Tetragonal Y2CH2 from first principles

The formula and the starting structure were drawn at random, so another structure may well be more stable.

Structure relaxed by r2SCAN in the program VASP. Also run on that structure: the hybrid PBE0 (VASP). Relaxed separately: PBEsol (VASP) and the machine-learned potential PET-OMAD-S.

Computing times, on virtual CPUs of a shared Intel Xeon server
Method | k-points | One run
r2SCAN (VASP) | 7×7×7 | not given
r2SCAN (GPAW) | 7×7×7 | 5.5 min on 2 CPUs
PBEsol (VASP) | 7×7×7 | not given
SCAN (GPAW) | 7×7×7 | 4.3 min on 2 CPUs
PBE0 (VASP) | 4×4×4 | not given
PET-OMAD-S | n/a | under 1 s on 1 CPU
One run is the wall time to compute the 5-atom cell from scratch, at fixed geometry with those k-points, plus any analysis of its bands, orbitals and charges, which differs between methods.

A machine-learned potential finds that this structure, once disturbed, distorts and gains at least 156 meV per atom. The formation energy's elemental references include diamond-cubic C.

Tetragonal, I-4m2 (No. 119), with a = 4.155 Å, c = 12.555 Å
H 2a (0, 0, 0), 2c (0, 1/2, 1/4)
C 2b (0, 0, 1/2)
Y 4f (0, 1/2, 0.0793)

Y has 2 C at 2.30 and 3 H at 2.14 to 2.30 Å.

At 0 K, r2SCAN finds no imaginary vibration at the zone centre, though PBEsol finds it unstable against strain.

Property | r2SCAN | PBE0 | PBEsol | PET-OMAD-S
Band gap (eV) | 0.61 | 1.72 | 0.35 | n/a
Formation energy (eV/atom) | −0.343 | n/a | −0.194 | −0.177
Volume per atom (Å³) | 21.67 | n/a | 21.02 | 21.30
Harmonic-mean electron mass (m_e) | 1.502 | n/a | 1.592 | n/a
Harmonic-mean hole mass (m_e) | 0.47 | n/a | 0.41 | n/a
Highest TO phonon at Γ (cm⁻¹) | 1528 | n/a | 1525 | 1456

In r2SCAN the gap is indirect; the valence edge is mainly C p and Y p; the conduction edge is mainly Y d.